Relaxed structures: P-3m1 HfTe2(0001) on R-3m GaGeTe(0001)

1 cell of HfTe2(0001) on 1 of GaGeTe(0001), with [2-1-10] along [1-210]; the film is strained by +2.3% and +2.3% in the plane and −1.8% along its normal. The learned potential PET-MAD placed the film on the substrate, for up to three pairs of terminations. DFT then relaxed up to 6 Å on each side of the interface, with the rest of the substrate held and the rest of the film rigid, and the same atoms of each slab alone.

The interface (4 Ga, 4 Ge, 2 Hf and 8 Te atoms), relaxed in r2SCAN+rVV10:
18
Lattice="4.0539 0 0 -2.0269 3.5107 0 0 0 48" pbc="T T F"
Te 0.008 0.002 7.326
Ga 2.033 1.173 8.583
Ge 2.028 1.17 11.006
Ge 0 2.341 11.818
Ga 0 2.341 14.242
Te 0 0 15.502
Te 0 2.341 19.068
Ga 0 0 20.328
Ge 0 0 22.752
Ge 2.025 1.171 23.547
Ga 2.02 1.174 25.973
Te -0.007 2.345 27.227
Te 4.048 0.003 30.564
Hf 2.023 1.171 32.273
Te -0.003 2.341 33.983
Te -0.001 0.006 37.262
Hf 2.026 1.168 38.966
Te 0 2.344 40.677

The strained slab of P-3m1 HfTe2(0001) alone (2 Hf and 4 Te atoms), relaxed in r2SCAN+rVV10:
6
Lattice="4.0539 0 0 -2.0269 3.5107 0 0 0 24" pbc="T T F"
Te 4.039 0.011 6.94
Hf 2.013 1.175 8.649
Te -0.012 2.349 10.355
Te -0.001 0.01 13.645
Hf 2.025 1.171 15.348
Te 0 2.348 17.06
